Relaxed point defects in GaSi3C3N (Pm)

Each is one defect in a periodic cell, named by the atoms that it adds and removes. Nearby atoms may have rearranged, and its site needn't be the most stable one. Unless it was free, the lattice is the bulk crystal's, which may come from another functional.

One interstitial S atom (C24Ga8N8SSi24), relaxed in r2SCAN with the lattice free:
65
Lattice="-5.1343 6.1862 -5.3858 -5.1836 -6.2112 5.3586 -5.1531 6.2194 5.3969" pbc="T T T"
Si -5.193 4.674 -2.712
Si -7.648 3.079 -1.861
C -5.769 3.093 -1.928
Si -2.716 3.106 -1.907
C -5.846 6.205 -1.879
Si -7.734 6.193 -1.763
Si -7.734 9.315 -1.759
Ga -10.31 0 -0.004
C -8.266 0.008 0.031
C -3.15 -0.021 0.047
C -7.762 3.041 -0.012
Ga -5.175 3.108 0.01
C -3.095 3.111 0.047
Ga -10.275 6.14 0.02
C -8.211 6.236 0.05
Ga -10.286 9.298 0.018
C -8.247 9.327 0.06
S -9.332 3.529 0.475
Si -7.69 7.775 0.941
Si -7.581 1.485 0.957
Si -2.69 1.473 1.018
Si -7.578 4.728 0.985
N -11.042 7.752 1.02
N -11.034 10.858 1.026
N -11.22 1.415 1.056
N -5.779 1.497 1.072
N -5.766 4.717 1.077
N -11.257 4.791 1.117
Si -10.375 1.562 2.649
Si -5.235 -1.564 2.695
C -3.288 -1.558 2.718
C -8.476 -1.513 2.657
C -8.417 1.564 2.673
Si -10.37 4.662 2.68
Si -10.352 7.734 2.677
C -8.45 7.738 2.689
Si -5.199 1.54 2.76
C -3.307 1.562 2.77
C -8.379 4.71 2.756
Si -5.192 4.68 2.766
C -6.028 -3.125 3.328
C -5.874 -0.022 3.535
C -11.019 3.102 3.494
C -5.866 3.109 3.529
C -11.022 6.217 3.531
Si -7.774 0.01 3.594
Si -7.758 3.127 3.603
Si -12.913 6.218 3.607
Si -7.742 6.232 3.642
C -5.85 6.244 3.552
Ga -6.113 -3.198 5.263
Ga -10.316 0.04 5.339
C -8.325 0.046 5.395
Ga -10.305 3.112 5.371
C -8.276 3.118 5.424
Ga -10.296 6.183 5.376
Si -7.733 1.569 6.312
Si -12.881 4.668 6.31
Si -7.731 4.66 6.334
Si -7.863 -1.459 6.371
N -11.048 1.554 6.382
N -11.052 4.667 6.405
C -8.492 -1.527 8.134
Si -10.391 1.562 8.056
C -8.449 1.578 8.083
